Relaxed crystal structures

CaIrSi (Pnma), relaxed in r2SCAN:
{"group": "Pnma", "cell": {"a": 7.17, "b": 4.271, "c": 6.969}, "sites": [["Ca", "4c", -0.0035, 0.25, 0.6732], ["Ir", "4c", 0.1484, 0.25, 0.0724], ["Si", "4c", 0.3118, 0.25, 0.3887]]}

CaIrAs (Pnma), relaxed in r2SCAN:
{"group": "Pnma", "cell": {"a": 6.952, "b": 4.244, "c": 7.546}, "sites": [["Ca", "4c", 0.0105, 0.25, 0.6826], ["Ir", "4c", 0.1467, 0.25, 0.0635], ["As", "4c", 0.2922, 0.25, 0.3851]]}

CaIr (P63/mmc), relaxed in r2SCAN:
{"group": "P6_3/mmc", "cell": {"a": 4.832, "c": 4.792}, "sites": [["Ca", "2c", "1/3", "2/3", 0.25], ["Ir", "2a", 0, 0, 0]]}

Ca2Ir2Al (Immm), relaxed in r2SCAN:
{"group": "Immm", "cell": {"a": 3.966, "b": 5.694, "c": 9.042}, "sites": [["Ca", "4j", 0.5, 0, 0.2961], ["Ir", "4h", 0, 0.2283, 0.5], ["Al", "2a", 0, 0, 0]]}

Ca15Ir16In8 (Pmm2), no spin, relaxed in r2SCAN:
{"group": "Pmm2", "cell": {"a": 8.595, "b": 11.545, "c": 8.813}, "sites": [["Ca", "1b", 0, 0.5, 0.2961], ["Ca", "1c", 0.5, 0, 0.301], ["Ca", "1d", 0.5, 0.5, 0.296], ["Ca", "1a", 0, 0, 0.6953], ["Ca", "1b", 0, 0.5, 0.7011], ["Ca", "1c", 0.5, 0, 0.7054], ["Ca", "1d", 0.5, 0.5, 0.7022], ["Ca", "4i", 0.252, 0.2484, 0.7951], ["Ca", "4i", 0.2417, 0.2427, 0.204], ["Ir", "4i", 0.2531, 0.1074, 0.5042], ["Ir", "4i", 0.2484, 0.3924, 0.4979], ["Ir", "2g", 0, 0.1459, -0.0148], ["Ir", "2g", 0, 0.3603, -0.0027], ["Ir", "2h", 0.5, 0.1384, 0.0074], ["Ir", "2h", 0.5, 0.3532, 0.0017], ["In", "2e", 0.2432, 0, 0.005], ["In", "2f", 0.2535, 0.5, 0.0011], ["In", "2g", 0, 0.2451, 0.4993], ["In", "2h", 0.5, 0.2494, 0.499]]}

CaIr (I41/amd), relaxed in r2SCAN:
{"group": "I4_1/amd", "origin": 2, "cell": {"a": 4.81, "c": 16.76}, "sites": [["Ca", "8e", 0, 0.25, 0.1668], ["Ir", "8c", 0, 0, 0]]}

CaIrB (P42/mmc), relaxed in PBEsol:
{"group": "P4_2/mmc", "cell": {"a": 3.975, "c": 6.524}, "sites": [["Ca", "2e", 0, 0, 0.25], ["Ir", "2b", 0.5, 0.5, 0], ["B", "2c", 0, 0.5, 0]]}

Ca12TcIr11 (P-31m), relaxed in r2SCAN:
{"group": "P-31m", "cell": {"a": 8.405, "c": 9.576}, "sites": [["Tc", "1a", 0, 0, 0], ["Ir", "2e", 0, 0, 0.2472], ["Ir", "1b", 0, 0, 0.5], ["Ir", "2c", "1/3", "2/3", 0], ["Ir", "2d", "1/3", "2/3", 0.5], ["Ir", "4h", "1/3", "2/3", 0.2501], ["Ca", "6k", 0.3379, 0, 0.1285], ["Ca", "6k", 0.6679, 0, 0.3751]]}

Ca2MgIr2 (Immm), relaxed in r2SCAN:
{"group": "Immm", "cell": {"a": 4.368, "b": 5.548, "c": 8.852}, "sites": [["Ca", "4j", 0.5, 0, 0.3001], ["Ir", "4h", 0, 0.2272, 0.5], ["Mg", "2a", 0, 0, 0]]}

Ca2Ir2Sn (C2/c), relaxed in r2SCAN:
{"group": "C2/c", "cell": {"a": 10.092, "b": 5.762, "c": 7.932, "beta": 103.63}, "sites": [["Ca", "8f", 0.1461, 0.1427, 0.1446], ["Ir", "8f", 0.1429, 0.3445, 0.5101], ["Sn", "4e", 0, 0.6087, 0.25]]}

Ca3Ir3In (Cmcm), relaxed in r2SCAN:
{"group": "Cmcm", "cell": {"a": 4.404, "b": 10.415, "c": 13.751}, "sites": [["Ca", "8f", 0, 0.29, 0.1084], ["Ca", "4c", 0, 0.003, 0.25], ["Ir", "8f", 0, 0.5818, 0.0949], ["Ir", "4c", 0, 0.697, 0.25], ["In", "4a", 0, 0, 0]]}
